Relaxed surfaces of Sr7As4O17 (R-3m)

Miller indices refer to the conventional cell with roughly a = 7.5 Å, c = 26.4 Å. A slab's termination, or an adsorbate's site, needn't be the most stable one. Unless it was free, the lattice is the bulk crystal's, which may come from another functional.

A (01-12) slab (8 As, 34 O and 14 Sr atoms), relaxed in r2SCAN with the first 24 atoms held:
56
Lattice="7.4706 0 0 0 10.1257 0 0 0 27.1476" pbc="T T F"
O 2.38 8.649 11.471
O 5.09 8.649 11.471
Sr 3.735 2.481 11.816
As 0 3.078 12.096
Sr 1.867 6.266 12.406
Sr 5.603 6.266 12.406
As 3.735 8.919 12.463
O 1.368 2.226 12.568
O 6.102 2.226 12.568
O 0 4.602 12.814
O 3.735 0.314 13.179
O 3.735 7.649 13.594
O 0 9.847 13.553
O 0 7.055 13.969
O 3.735 2.768 14.334
O 2.367 5.144 14.579
O 5.104 5.144 14.579
Sr 1.868 1.104 14.742
Sr 5.602 1.104 14.742
As 0 8.576 14.685
As 3.735 4.292 15.051
Sr 0 4.889 15.332
O 1.355 8.847 15.677
O 6.115 8.847 15.677
O 3.735 0.251 7.764
O 3.735 3.137 7.87
O 0 5.511 8.422
As 3.735 1.626 8.679
O 1.414 7.884 8.746
O 6.056 7.884 8.746
As 0 7.064 9.1
Sr 3.735 8.456 9.117
Sr 1.917 4.161 9.165
Sr 5.553 4.161 9.165
O 2.388 1.727 9.735
O 5.083 1.727 9.735
O 0 3.363 10.44
O 0 6.914 10.824
O 3.735 4.913 10.852
Sr 0 9.728 11.008
Sr 3.735 7.767 16.14
O 3.735 0.456 16.324
O 0 2.457 16.296
O 3.735 4.007 16.707
O 1.348 5.643 17.412
O 6.123 5.643 17.412
As 3.735 0.306 18.048
Sr 1.818 3.209 17.982
Sr 5.652 3.209 17.982
Sr 0 9.039 18.031
O 2.321 9.611 18.402
O 5.15 9.611 18.402
As 0 5.744 18.469
O 3.735 1.859 18.725
O 0 4.233 19.278
O 0 7.119 19.384

A (01-12) slab (8 As, 34 O and 14 Sr atoms), relaxed in r2SCAN with the first 24 atoms held:
56
Lattice="7.4706 0 0 0 10.1257 0 0 0 27.5536" pbc="T T F"
O 3.735 2.768 11.61
O 2.367 5.144 11.856
O 5.104 5.144 11.856
Sr 1.868 1.104 12.018
Sr 5.602 1.104 12.018
As 0 8.576 11.961
As 3.735 4.292 12.328
Sr 0 4.889 12.608
O 1.355 8.847 12.953
O 6.115 8.847 12.953
O 3.735 0.479 13.553
O 0 2.307 13.777
Sr 3.735 7.37 13.777
O 3.735 4.135 14
O 1.355 5.893 14.6
O 6.115 5.893 14.6
Sr 0 9.851 14.946
As 3.735 0.322 15.226
Sr 1.868 3.51 15.535
Sr 5.602 3.51 15.535
As 0 6.163 15.592
O 2.367 9.595 15.698
O 5.104 9.595 15.698
O 3.735 1.846 15.943
O 0 2.156 7.669
Sr 0 9.978 8.516
O 2.284 8.793 8.708
O 5.186 8.793 8.708
O 3.735 4.953 8.852
Sr 3.735 2.705 9.12
As 0 2.973 9.141
O 0 4.671 9.168
Sr 1.983 6.186 9.607
Sr 5.488 6.186 9.607
As 3.735 8.972 9.6
O 1.368 2.418 9.979
O 6.102 2.418 9.979
O 3.735 0.355 10.368
O 3.735 7.703 10.73
O 0 9.901 10.89
O 0 7.099 11.154
O 0 7.688 16.31
O 0 4.848 16.633
O 3.735 7.191 16.585
O 3.735 4.42 17.092
O 0 9.998 17.594
O 1.425 2.156 17.716
O 6.045 2.156 17.716
Sr 1.811 8.386 17.728
Sr 5.66 8.386 17.728
As 3.735 5.972 17.812
As 0 1.443 18.343
Sr 3.735 2.504 18.437
O 2.342 6.253 18.692
O 5.129 6.253 18.692
O 0 1.232 19.972

A (02-21) slab (16 As, 68 O and 28 Sr atoms), relaxed in r2SCAN with the first 43 atoms held:
112
Lattice="7.4706 0 0 -3.7353 18.4487 0 0 0 28.9869" pbc="T T F"
O 3.735 1.101 11.975
O 3.735 3.795 12.293
O 0 0.658 12.519
As 3.735 5.467 12.489
Sr 0 6.122 12.566
Sr -1.868 15.347 12.567
Sr 1.868 15.347 12.567
Sr 3.735 8.846 12.887
Sr 1.868 2.346 13.207
Sr 5.602 2.346 13.207
Sr 0 11.57 13.208
As 3.735 12.225 13.285
O 0 17.035 13.255
O 3.735 13.898 13.482
O 3.735 16.591 13.799
O 2.367 11.566 14.003
O 5.104 11.566 14.003
As 3.735 18.261 13.995
O 3.735 5.849 14.125
O -1.355 7.707 14.137
O 1.355 7.707 14.137
O 0 4.045 14.493
O 1.355 0.383 14.85
O 6.115 0.383 14.85
O 3.735 2.241 14.861
As 0 8.278 14.992
O -1.368 14.972 14.984
O 1.368 14.972 14.984
O 0 9.948 15.188
O 0 12.641 15.505
O 3.735 9.504 15.732
As 0 14.314 15.702
Sr 1.868 5.744 15.779
Sr 5.602 5.744 15.779
Sr 3.735 14.969 15.779
Sr 0 17.692 16.1
Sr 0 1.968 16.421
Sr -1.867 11.192 16.42
Sr 1.867 11.192 16.42
As 3.735 2.622 16.497
O 0 7.432 16.468
O 3.735 4.295 16.694
O 3.735 6.989 17.011
O 2.334 8.368 7.796
O 5.137 8.368 7.796
As 3.735 8.945 8.513
O -2.326 15.839 8.55
O 2.326 15.839 8.55
O 3.735 10.605 8.804
O 3.735 13.483 9.062
As 3.735 15.161 9.173
O 0 4.87 9.263
Sr 1.791 6.727 9.392
Sr 5.68 6.727 9.392
O 0 10.528 9.386
Sr 0 15.698 9.357
O 1.378 2.413 9.661
O 6.093 2.413 9.661
Sr -2.006 11.921 9.89
Sr 2.006 11.921 9.89
As 0 3.346 10.043
Sr 3.735 2.561 10.093
O 3.735 8.105 10.056
Sr 3.735 18.125 10.28
O 0 7.863 10.491
As 0 9.55 10.766
O 3.735 15.615 10.842
O -1.342 17.393 10.89
O 1.342 17.393 10.89
O 0 13.944 11.111
O -1.377 10.011 11.631
O 1.377 10.011 11.631
O 3.735 11.87 11.629
O 0 3.629 11.699
O 2.364 6.045 11.683
O 5.106 6.045 11.683
As 0 17.877 11.81
O 2.323 1.962 17.096
O 5.148 1.962 17.096
O 0 4.531 17.097
As 3.735 8.643 17.198
O -2.389 16.568 17.209
O 2.389 16.568 17.209
O 0 14.719 17.317
O 3.735 12.514 17.588
O 2.385 9.2 18.057
O 5.085 9.2 18.057
O 0 10.933 18.063
As 3.735 17.127 18.11
O 0 0.341 18.351
O 0 18.306 18.631
As 0 4.956 18.745
Sr 0 8.323 18.792
O 1.338 5.987 18.988
O 6.132 5.987 18.988
Sr -1.716 14.8 19.123
Sr 1.716 14.8 19.123
Sr 3.735 5.255 19.167
O 3.735 16.113 19.472
Sr 1.925 1.712 19.61
Sr 5.546 1.712 19.61
O 0 3.499 19.591
Sr 3.735 10.867 19.57
O 3.735 3.132 19.743
As 0 11.436 19.719
O 0 13.115 19.779
O 0 15.969 20.146
As 0 17.677 20.248
O -1.415 10.786 20.36
O 1.415 10.786 20.36
O -1.414 18.214 20.95
O 1.414 18.214 20.95

A (11-26) slab (16 As, 68 O and 28 Sr atoms), relaxed in r2SCAN with the first 50 atoms held:
112
Lattice="12.5833 0 0 -4.4352 12.1556 0 0 0 28.4157" pbc="T T F"
O 5.677 2.072 11.899
As -1.958 6.172 12.016
O 1.109 8.746 12.031
O 3.937 7.694 12.138
O 7.924 3.724 12.333
O 0.01 2.299 12.441
Sr 3.934 0.288 12.474
Sr 1.716 6.365 12.475
As 4.959 6.401 12.559
O 9.127 6.467 12.716
O 2.734 2.452 12.805
O -2.579 10.537 12.76
Sr 3.713 10.537 12.76
As 6.901 2.518 12.962
Sr 10.145 2.554 13.046
Sr 7.927 8.631 13.047
O -0.732 6.62 13.08
O 3.937 5.195 13.188
O 7.924 1.225 13.383
O 10.751 0.173 13.49
As 1.236 2.747 13.505
O 6.183 6.847 13.622
O 1.109 4.383 13.866
Sr -0.501 8.999 13.922
O 1.111 11.051 13.982
O 6.314 3.137 14.434
Sr 7.927 5.189 14.494
O 6.316 9.805 14.55
O 1.242 7.34 14.794
O 1.109 1.859 14.926
As 6.19 11.441 14.91
O 3.937 0.807 15.032
O 3.488 8.993 15.228
O 8.158 7.568 15.336
Sr -0.501 5.556 15.369
Sr -2.72 11.634 15.37
As 0.524 11.67 15.454
O 4.691 11.735 15.611
Sr 3.713 3.65 15.655
O 10.004 3.65 15.655
O -1.701 7.721 15.7
Sr 7.927 1.744 15.942
As 2.466 7.787 15.856
Sr 5.71 7.822 15.941
O 7.416 11.888 15.975
O -0.498 10.464 16.083
O 3.488 6.494 16.278
O 6.316 5.441 16.384
As 9.384 8.015 16.4
O 1.748 12.116 16.517
O 2.741 0.138 7.749
O 9.513 0.86 8.101
Sr 4.615 10.756 8.817
O 5.687 8.556 8.963
As 2.545 0.884 9.188
O 7.885 10.308 9.416
O 1.18 1.866 9.468
O 8.155 2.865 9.513
O 0.038 9.383 9.511
As 9.278 1.583 9.601
O 3.939 1.812 9.637
Sr 6.197 1.093 9.696
Sr 3.678 7.135 9.706
O 2.794 9.4 9.88
As 6.878 9.108 10.049
Sr -2.284 9.512 10.117
Sr 0.069 3.755 10.209
O 8.456 0.302 10.445
O 2.148 5.306 10.383
O 10.691 1.936 10.454
Sr 8.044 5.306 10.543
O -2.052 11.936 10.502
O -1.912 7.016 10.572
O 7.867 7.865 10.61
As 1.246 9.67 10.6
Sr 3.809 3.736 11.085
O 5.536 5.753 11.06
O 1.331 11.298 11.087
Sr 12.538 0.072 11.25
O 6.1 9.9 11.347
O 10.701 4.535 11.625
O -3.275 9.652 16.79
O 1.326 4.288 17.069
Sr -0.677 1.96 17.166
O 6.095 2.889 17.329
Sr 3.617 10.452 17.331
O 1.89 8.435 17.356
As 6.18 4.517 17.816
O -0.442 6.323 17.805
O 9.338 7.172 17.844
O 9.478 2.252 17.914
Sr -0.619 8.882 17.873
O 1.17 0.096 17.962
O 3.405 1.73 17.971
O 5.278 8.881 18.032
Sr 7.357 10.432 18.207
Sr 9.71 4.675 18.299
As 0.547 5.08 18.367
O 4.632 4.787 18.536
Sr 5.664 0.939 18.72
Sr 3.747 7.053 18.71
O 7.922 0.22 18.779
As 2.582 0.45 18.815
O 10.681 0.166 18.948
O 7.387 4.805 18.905
O -0.729 11.323 18.902
O -0.46 3.879 19
As 9.316 1.148 19.228
O 1.738 5.632 19.453
Sr 2.81 3.432 19.599
O 2.348 1.172 20.315
O 9.12 1.894 20.667
